Relaxed structures: R3m GeTe(11-20) on Fm-3m MgO(100)

2 cells of GeTe(11-20) on 6 of MgO(100), with [2-201] along [011]; the film is strained by +3.9% and −2.5% in the plane and −1.3% along its normal. The learned potential PET-MAD placed the film on the substrate, for up to three pairs of terminations. DFT then relaxed up to 6 Å on each side of the interface, with the rest of the substrate held and the rest of the film rigid, and the same atoms of each slab alone.

The strained slab of R3m GeTe(11-20) alone (22 Ge and 22 Te atoms), relaxed in r2SCAN+rVV10:
44
Lattice="5.9181 0 0 0 8.8772 0 0 0 34.56" pbc="T T F"
Te 3.055 2.311 6.944
Te 3.058 6.75 6.944
Ge 0.419 2.305 7.224
Ge 0.421 6.744 7.223
Ge 3.185 0.267 8.814
Ge 3.186 4.707 8.815
Te 0.136 0.043 8.987
Te 0.137 4.482 8.987
Te 3.104 2.301 11.059
Te 3.105 6.74 11.059
Ge 0.365 2.592 11.194
Ge 0.366 7.03 11.195
Te 0.153 0.131 13.154
Ge 3.231 0.458 13.153
Te 0.153 4.569 13.154
Ge 3.231 4.896 13.153
Te 3.112 2.35 15.216
Ge 0.272 2.677 15.214
Te 3.112 6.789 15.216
Ge 0.272 7.116 15.214
Te 0.153 0.131 17.277
Ge 3.231 0.458 17.275
Te 0.153 4.569 17.277
Ge 3.231 4.896 17.275
Te 3.112 2.35 19.338
Ge 0.272 2.677 19.336
Te 3.112 6.789 19.338
Ge 0.272 7.116 19.336
Te 0.153 0.131 21.399
Ge 3.231 0.458 21.398
Te 0.153 4.569 21.399
Ge 3.231 4.896 21.398
Ge 0.37 2.593 23.364
Ge 0.37 7.031 23.364
Te 3.111 2.321 23.461
Te 3.111 6.759 23.461
Te 0.13 0.06 25.566
Te 0.13 4.499 25.566
Ge 3.182 0.267 25.789
Ge 3.182 4.706 25.789
Ge 0.377 2.336 27.329
Ge 0.377 6.774 27.329
Te 3.05 2.315 27.662
Te 3.05 6.753 27.662
